Relaxed surfaces of V2P5O16 (P2/c)

Miller indices refer to the conventional cell with roughly a = 5.1 Å, b = 6.8 Å, c = 19.1 Å, beta = 90.9°. A slab's termination, or an adsorbate's site, needn't be the most stable one. Unless it was free, the lattice is the bulk crystal's, which may come from another functional.

A (010) slab (96 O, 30 P and 12 V atoms, net moment 18 μB), relaxed in r2SCAN with the first 50 atoms held:
138
Lattice="5.0357 0 0 0.001 18.8238 0 0 0 37.3101" pbc="T T F"
P 3.725 11.866 15.039
P 1.312 16.37 15.039
P 3.724 2.454 15.553
P 1.312 6.958 15.553
O 2.275 2.202 15.854
O 4.025 3.99 15.867
O 1.011 5.421 15.867
O 2.761 7.21 15.854
O 4.715 1.564 16.227
O 0.321 7.848 16.227
O 3.912 11.895 16.593
O 1.126 16.341 16.593
P 0 4.706 16.867
O 3.335 9.533 17.24
O 1.702 18.703 17.24
V 1.24 1.764 17.447
V 3.796 7.648 17.447
O 0.765 3.689 17.641
O 4.271 5.723 17.641
P 3.791 10.851 17.814
P 1.246 17.384 17.814
O 0.178 10.798 18.36
O 4.859 17.437 18.36
O 2.827 2.096 18.541
O 2.209 7.316 18.541
O 2.828 11.508 18.77
O 2.209 16.728 18.77
O 0.177 1.386 18.95
O 4.859 8.025 18.95
P 3.791 1.439 19.496
P 1.246 7.972 19.496
O 0.765 13.101 19.669
O 4.272 15.135 19.669
V 1.241 11.176 19.863
V 3.796 17.06 19.863
O 3.335 0.121 20.07
O 1.702 9.291 20.07
P 0.001 14.118 20.443
O 3.911 2.483 20.717
O 1.125 6.929 20.717
O 4.715 10.976 21.084
O 0.322 17.26 21.084
O 4.026 13.402 21.443
O 1.011 14.833 21.443
O 2.275 11.614 21.456
O 2.762 16.622 21.456
P 3.725 11.866 21.757
P 1.312 16.37 21.757
P 3.724 2.454 22.271
P 1.312 6.958 22.271
O 3.927 2.151 7.227
O 1.109 7.261 7.227
P 3.827 2.375 8.652
P 1.209 7.037 8.652
O 4.053 3.952 9.047
O 0.983 5.46 9.047
O 2.382 2.162 9.245
O 2.654 7.25 9.245
O 4.785 1.606 9.588
O 0.252 7.806 9.588
P 0 4.706 9.992
O 3.269 9.51 10.533
O 1.768 18.725 10.533
V 1.281 1.915 10.615
V 3.755 7.497 10.615
O 0.794 3.74 10.846
O 4.242 5.672 10.846
P 3.817 10.594 11.367
P 1.22 17.642 11.367
O 0.244 10.809 11.463
O 4.793 17.426 11.463
O 2.843 2.157 11.82
O 2.193 7.255 11.82
O 2.923 11.569 12.025
O 2.114 16.666 12.025
O 0.219 1.398 12.2
O 4.818 8.014 12.2
P 3.824 1.466 12.729
P 1.212 7.945 12.729
O 0.77 13.106 12.925
O 4.267 15.13 12.925
O 3.338 0.115 13.228
O 1.698 9.297 13.228
V 1.262 11.196 13.186
V 3.775 17.04 13.186
P 0.001 14.118 13.703
O 3.93 2.455 14.002
O 1.106 6.957 14.002
O 4.663 10.948 14.334
O 0.374 17.287 14.334
O 4.039 13.396 14.709
O 0.999 14.839 14.709
O 2.259 11.642 14.778
O 2.779 16.594 14.778
O 2.258 2.23 22.533
O 2.778 7.182 22.533
O 4.038 3.984 22.601
O 0.998 5.428 22.601
O 4.662 1.536 22.976
O 0.374 7.876 22.976
O 3.931 11.867 23.308
O 1.106 16.369 23.308
P 0 4.706 23.607
V 1.262 1.784 24.124
V 3.774 7.628 24.124
O 3.338 9.526 24.082
O 1.699 18.709 24.082
O 0.77 3.694 24.385
O 4.266 5.718 24.385
P 3.824 10.878 24.581
P 1.213 17.357 24.581
O 0.219 10.81 25.11
O 4.818 17.426 25.11
O 2.922 2.157 25.285
O 2.114 7.254 25.285
O 2.843 11.569 25.49
O 2.194 16.666 25.49
O 0.244 1.398 25.847
O 4.792 8.014 25.847
P 3.817 1.182 25.944
P 1.219 8.23 25.944
O 0.794 13.152 26.464
O 4.243 15.084 26.464
V 1.281 11.327 26.696
V 3.756 16.909 26.696
O 3.268 0.098 26.777
O 1.768 9.313 26.777
P 0.001 14.118 27.318
O 4.785 11.018 27.722
O 0.252 17.218 27.722
O 2.382 11.574 28.066
O 2.655 16.662 28.066
O 4.053 13.364 28.263
O 0.984 14.872 28.263
P 3.828 11.786 28.658
P 1.21 16.449 28.658
O 3.927 11.563 30.083
O 1.11 16.673 30.083

A (121) slab (128 O, 40 P and 16 V atoms, net moment 24 μB), relaxed in r2SCAN with the first 80 atoms held:
184
Lattice="12.1067 0 0 4.1899 19.0302 0 0 0 26.9515" pbc="T T F"
P 6.827 15.036 11.225
O 5.377 0.975 11.379
O 11.573 4.243 11.424
O 8.087 7.86 11.36
O 6.751 13.454 11.423
P 12.639 3.205 11.492
V 9.945 15.69 11.521
O 4.81 19.023 11.734
O 1.927 3.873 11.865
P 8.026 6.448 11.889
O 5.843 9.485 11.883
P 13.149 15.963 11.891
O 9.447 17.542 11.881
O 9.358 5.761 12.05
P 4.645 10.368 12.003
O 11.63 18.81 11.957
V 11.285 6.085 12.127
V 7.819 9.661 12.06
O 9.746 9.986 12.137
P 2.352 5.379 12.184
O 11.663 15.966 12.23
O 13.261 6.261 12.304
P 11.078 9.298 12.298
O 5.07 11.873 12.322
O 13.847 17.235 12.306
P 10.144 18.813 12.296
O 6.377 15.754 12.454
V 9.159 0.056 12.666
P 6.465 12.541 12.696
O 12.353 2.293 12.764
O 11.016 7.887 12.827
O 7.531 11.503 12.763
O 13.727 14.772 12.808
P 0.17 0.71 12.962
O 3.606 9.963 13.01
O 8.656 1.946 13.05
O 7.146 6.318 13.126
O 9.231 15.099 13.243
O 11.855 10.191 13.39
O 10.903 0.38 13.473
O 4.011 14.956 13.479
O 3.059 5.145 13.561
O 5.683 0.237 13.708
O 7.769 9.018 13.825
O 11.308 5.373 13.941
O 6.259 13.39 13.901
P 14.745 14.626 13.989
O 1.188 0.564 14.143
O 3.898 7.45 14.124
O 7.384 3.833 14.188
O 14.669 13.043 14.187
P 8.449 2.795 14.256
V 5.756 15.28 14.286
O 12.728 18.612 14.498
O 9.845 3.463 14.629
O 13.76 9.075 14.648
O 5.258 17.132 14.645
P 3.837 6.038 14.653
P 8.96 15.553 14.655
O 7.441 18.4 14.721
O 5.169 5.35 14.814
V 3.63 9.251 14.824
P 12.563 9.957 14.768
P 10.27 4.968 14.948
V 7.096 5.675 14.891
O 5.557 9.575 14.902
O 7.474 15.556 14.995
O 9.072 5.851 15.068
P 6.888 8.888 15.063
O 12.987 11.463 15.087
O 9.658 16.824 15.07
P 5.955 18.403 15.061
O 14.295 15.343 15.218
V 9.16 18.676 15.43
O 8.164 1.882 15.528
O 3.342 11.093 15.527
P 14.383 12.131 15.46
O 6.827 7.476 15.591
O 9.538 14.362 15.573
P 8.088 0.3 15.727
O 4.806 3.049 7.286
O 9.939 15.962 7.38
O 5.805 15.88 7.611
O 8.159 10.803 7.844
O 3.961 10.184 8.094
O 12.388 15.737 8.069
P 10.868 15.547 8.407
O 7.829 6.37 8.48
O 12.37 8.369 8.535
P 4.86 3.704 8.572
O 10.81 13.925 8.661
O 3.808 4.859 8.786
O 5.174 0.387 8.894
O 6.252 4.4 8.928
V 14 16.12 8.868
P 5.307 16.277 8.913
O 11.644 0.352 8.985
O 3.73 16.206 9.038
O 10.24 10.055 9.126
P 8.837 10.766 9.122
O 13.658 18.035 9.09
O 1.544 6.254 9.247
P 6.766 5.865 9.322
P 12.457 7.126 9.334
P 3.258 9.845 9.316
O 5.47 6.716 9.439
V 12.043 10.217 9.438
O 13.893 10.348 9.416
V 3.642 6.515 9.517
O 5.722 17.654 9.478
P 10.37 0.044 9.658
O 3.249 8.307 9.672
O 9.244 12.263 9.657
O 4.656 2.756 9.853
O 11.739 12.026 9.949
P 10.585 13.016 9.911
O 10.632 16.097 9.858
V 1.39 0.416 9.971
P 4.598 1.136 9.991
O 5.764 15.225 10.087
O 11.319 6.738 10.189
O 0.758 2.338 10.299
O 7.991 10.265 10.329
O 3.123 0.896 10.394
O 13.488 15.448 10.502
O 3.931 10.547 10.62
O 8.198 15.365 10.724
O 7.209 5.569 10.833
O 9.949 0.756 10.877
O 12.012 9.36 11.093
O 10.463 13.825 11.169
O 3.441 5.858 11.257
O 11.474 9.478 15.695
O 4.452 1.511 15.782
O 2.903 5.976 15.859
O 7.706 9.767 16.118
O 4.965 14.58 16.075
O 10.907 19.001 16.228
O 10.984 4.789 16.331
O 5.616 18.918 16.45
O 6.923 5.071 16.622
O 11.792 14.44 16.557
O 14.156 12.998 16.652
O 3.596 8.598 16.763
O 9.151 0.111 16.865
P 4.33 2.32 17.04
O 3.176 3.31 17.002
P 10.317 14.2 16.96
V 13.525 14.92 16.98
O 10.259 12.58 17.098
O 8.472 18.27 17.094
O 5.671 3.073 17.294
O 11.666 7.029 17.279
P 4.545 15.292 17.294
V 11.272 8.821 17.435
O 13.128 4.988 17.535
V 2.872 5.119 17.514
O 9.444 8.62 17.512
O 13.382 16.712 17.474
P 11.657 5.491 17.636
P 2.458 8.21 17.618
P 8.149 9.471 17.629
O 13.371 9.082 17.704
P 6.078 4.57 17.83
O 4.675 5.281 17.826
O 5.447 16.331 17.861
O 15.375 18.16 17.913
O 8.662 10.936 18.023
O 15.377 14.984 17.967
P 13.798 18.089 18.039
O 9.741 14.949 18.057
V 5.104 18.247 18.084
O 11.107 10.477 18.165
O 4.105 1.411 18.29
O 2.545 6.967 18.416
P 10.055 11.632 18.38
O 7.086 8.966 18.471
P 8.236 18.819 18.544
O 10.954 5.152 18.857
O 6.717 18.629 18.883
O 6.756 4.533 19.108
O 13.3 18.486 19.34
O 9.166 18.404 19.571
O 10.108 12.287 19.666

A (11-1) slab (96 O, 30 P and 12 V atoms, net moment 18 μB), relaxed in r2SCAN with the first 58 atoms held:
138
Lattice="8.3963 0 0 -3.0196 19.2501 0 0 0 29.1244" pbc="T T F"
O 7.127 2.731 11.97
O 4.143 3.277 11.979
O 7.001 5.264 12.212
P -2.359 17.928 12.23
O 2.699 12.253 12.336
O 6.253 8.626 12.535
O -1.541 13.154 12.649
O 2.014 9.527 12.848
P 7.072 3.852 12.954
O -2.289 16.516 12.972
O 0.569 18.503 13.206
O -2.414 19.049 13.214
O 0.031 4.044 13.713
O 3.626 5.293 13.786
P 2.283 12.612 13.758
O 0.94 13.295 13.814
V 4.066 3.355 13.931
P 5.625 8.66 13.899
O 2.226 2.976 13.96
O 5.961 3.811 13.964
O 4.508 1.461 14.086
O 4.492 9.612 14.092
O 3.332 13.765 14.162
O 5.193 7.169 14.272
P 3.776 0.176 14.383
O -0.776 11.153 14.397
V -0.887 13.099 14.485
P -2.094 16.111 14.499
P 3.787 6.513 14.626
O 2.709 7.538 14.557
V 2.579 9.525 14.64
O -1.017 15.085 14.567
P 0.936 3.197 14.742
O 2.468 11.471 14.728
O 4.896 15.455 14.853
O 0.204 1.912 15.038
O 6.757 8.858 14.963
O 5.597 13.011 15.032
V 0.646 0.018 15.193
O 2.486 0.398 15.164
P 4.464 13.963 15.225
O 4.127 18.813 15.161
O 0.752 9.328 15.31
O -1.934 17.33 15.338
P -0.59 10.012 15.366
O 1.661 18.579 15.411
O 4.107 3.574 15.91
O 1.123 4.12 15.919
O 3.981 6.108 16.153
P 3.017 18.771 16.171
O -0.321 13.096 16.277
O 3.233 9.469 16.475
O 3.836 13.998 16.589
O -1.007 10.37 16.788
P 4.052 4.695 16.894
O 3.088 17.359 16.912
O 0.569 0.096 17.146
O 5.981 0.642 17.154
O 0.699 17.483 7.082
O 5.503 11.353 8.333
P -0.029 17.197 8.303
O 0.851 7.875 8.541
O -1.471 17.164 8.569
O 0.637 15.782 8.979
O 3.43 17.613 9.274
O 0.584 18.198 9.525
P 5.205 11.696 9.711
O 4.847 2.183 9.817
P 0.135 7.863 9.797
O 6.699 4.383 9.872
O 3.783 12.391 9.9
O -1.157 8.67 9.95
O 7.307 0.676 10.074
V 6.643 2.449 10.119
O -0.257 6.348 10.276
O 6.183 12.894 10.267
P 0.79 15.31 10.428
P 3.705 18.524 10.37
O 2.056 10.414 10.484
O 1.844 14.241 10.527
O 5.647 6.629 10.586
V 2.141 12.311 10.595
P 6.786 5.669 10.67
V 5.512 8.696 10.744
O 5.324 10.599 10.787
P 3.708 2.337 10.863
O 0.171 12.263 10.913
O -0.611 14.649 10.864
O 1.067 8.193 11.071
O 3.586 8.498 11.132
P -1.017 13.155 11.229
V 0.684 18.364 11.201
O 3.139 0.992 11.273
O -1.211 17.969 11.273
O 2.444 18.796 11.309
P 2.255 9.191 11.377
O 1.006 16.48 11.381
O 4.699 17.814 11.451
O 5.39 4.809 17.673
O 0.687 6.144 17.743
P -0.562 13.432 17.747
O 7.645 3.827 17.816
O 1.573 2.382 17.852
V 1.008 4.259 17.923
O 2.904 4.654 17.851
P 2.71 9.468 17.896
O -1.893 14.125 17.992
O 0.625 14.43 18.054
O 1.522 10.36 18.211
P 1.004 1.037 18.262
O 2.303 7.974 18.261
O 4.765 12.024 18.337
V 4.577 13.928 18.38
V -0.448 10.313 18.529
O 4.441 15.994 18.538
P 3.303 16.955 18.454
O -0.152 8.382 18.597
O -0.364 12.209 18.64
P 0.902 7.314 18.696
P 6.384 4.099 18.755
O 1.95 16.275 18.848
O 3.905 9.73 18.858
V 6.466 0.924 19.006
O 5.802 2.697 19.05
O 6.306 10.233 19.224
O 2.85 13.953 19.174
O -0.135 1.191 19.307
P 1.558 14.76 19.327
O 3.39 18.24 19.253
P 4.884 10.927 19.413
O 1.109 4.425 19.6
O 6.658 5.01 19.85
O 1.055 6.841 20.145
O 3.163 5.459 20.556
O 0.841 14.748 20.584
P 1.722 5.426 20.821
O 4.585 11.27 20.791
O 0.993 5.14 22.043

A (110) slab (96 O, 30 P and 12 V atoms, net moment 20 μB), relaxed in r2SCAN with the first 69 atoms held:
138
Lattice="8.3963 0 0 0.0006 18.8238 0 0 0 29.0142" pbc="T T F"
O 2.226 1.386 11.52
O 0.031 2.483 11.502
V 4.066 1.763 11.571
O 5.961 2.202 11.699
O 3.626 3.689 11.836
O 2.014 8.025 11.804
O 1.086 15.134 11.843
O 2.699 10.798 11.875
O 7.148 16.621 11.98
V 0.646 17.06 12.107
O 4.681 16.34 12.176
O 2.487 17.437 12.158
P 0.936 1.439 12.331
O 0.204 0.121 12.352
O 6.856 11.614 12.369
O 5.193 5.421 12.703
P 5.625 6.957 12.65
P 3.787 4.706 12.912
O 4.492 7.848 13.039
P 6.037 16.369 12.959
O 2.709 5.722 13.059
P 2.283 10.851 13.34
O 6.108 14.833 13.388
O 0.94 11.507 13.538
O 4.107 1.563 13.553
V 2.579 7.648 13.556
O 1.123 2.095 13.675
O 6.757 6.929 13.732
O 7.621 9.291 13.659
O 2.468 9.532 14.049
O 3.332 11.894 13.976
O 0.569 16.728 14.033
O 0.752 7.316 14.17
V 7.51 11.175 14.152
O 5.982 17.26 14.155
O 3.981 3.99 14.32
P 7.806 7.972 14.368
O 7.38 13.101 14.649
P 4.052 2.454 14.749
O 5.597 10.975 14.669
P 6.302 14.117 14.796
O 4.896 13.402 15.005
P 4.464 11.866 15.058
O 3.233 7.209 15.339
P 0.756 17.384 15.377
O 1.489 18.702 15.356
O 7.602 1.386 15.55
O 5.408 2.482 15.532
V 1.046 1.763 15.601
O 2.941 2.202 15.728
O 7.39 8.025 15.833
O 0.606 3.689 15.865
O 8.075 10.798 15.904
O 6.462 15.134 15.872
O 4.127 16.621 16.009
V 6.022 17.06 16.137
O 1.661 16.34 16.205
O 7.863 17.437 16.188
O 5.58 0.12 16.381
P 6.312 1.439 16.361
O 3.836 11.614 16.398
O 2.173 5.421 16.732
P 2.605 6.957 16.68
P 0.767 4.705 16.941
P 3.017 16.369 16.988
O 8.085 5.722 17.089
O 1.472 7.848 17.068
P 7.659 10.851 17.369
O 3.088 14.833 17.418
O 0.861 7.311 7.254
O 5.553 11.069 7.648
O 6.288 3.868 7.719
O 1.108 16.873 7.779
P 0.197 6.975 8.493
O 7.248 16.555 8.549
O 8.11 5.454 8.634
P 6.72 4.694 8.82
O 7.375 7.814 8.929
P 5.234 10.896 9.049
P 0.283 16.505 8.974
O 5.718 5.88 9.176
O 0.64 14.932 9.36
O 7.133 1.47 9.519
O 3.81 11.404 9.49
V 5.636 7.616 9.617
O 5.374 9.445 9.619
O 2.074 9.352 9.674
O 1.218 6.985 9.761
O 3.693 7.415 10.024
O 6.199 11.807 10.007
O 3.515 16.674 9.962
O 6.944 3.97 10.229
V 2.148 11.187 10.168
P 2.314 7.975 10.301
O 0.613 17.274 10.267
O 0.188 11.085 10.497
O 1.871 13.095 10.518
P 7.074 2.386 10.641
P 0.846 14.184 10.699
O 7.822 13.438 10.949
P 7.404 11.905 10.987
P 3.752 17.342 11.236
O 6.292 7.303 11.344
O 4.421 18.729 11.256
O 1.002 1.558 17.581
V 7.854 7.668 17.555
O 6.475 2.12 17.711
O 3.761 6.946 17.738
O 4.622 9.3 17.735
O 6.311 11.459 17.674
O 7.865 9.491 18.046
O 0.381 11.812 17.966
O 5.947 16.726 18.108
O 6.177 7.366 18.205
V 4.417 11.14 18.153
O 2.925 17.272 18.185
O 1.017 3.975 18.346
P 4.762 7.983 18.532
P 1.096 2.433 18.796
O 2.641 11.038 18.849
O 4.319 13.111 18.781
P 3.208 14.104 18.845
O 1.822 13.407 19.025
P 1.386 11.833 19.215
O 2.502 2.318 19.441
V 6.57 1.558 19.497
P 6.432 17.209 19.454
O 7.137 18.567 19.499
O 8.382 2.23 19.808
O 3.299 15.191 19.899
O 4.8 1.596 20.042
O 4.446 8.012 19.952
V 3.47 17.125 20.037
O 2.906 0.034 20.483
O 0.737 11.601 20.488
O 5.262 17.199 20.481
P 3.352 1.515 20.626
O 3.133 2.149 21.912
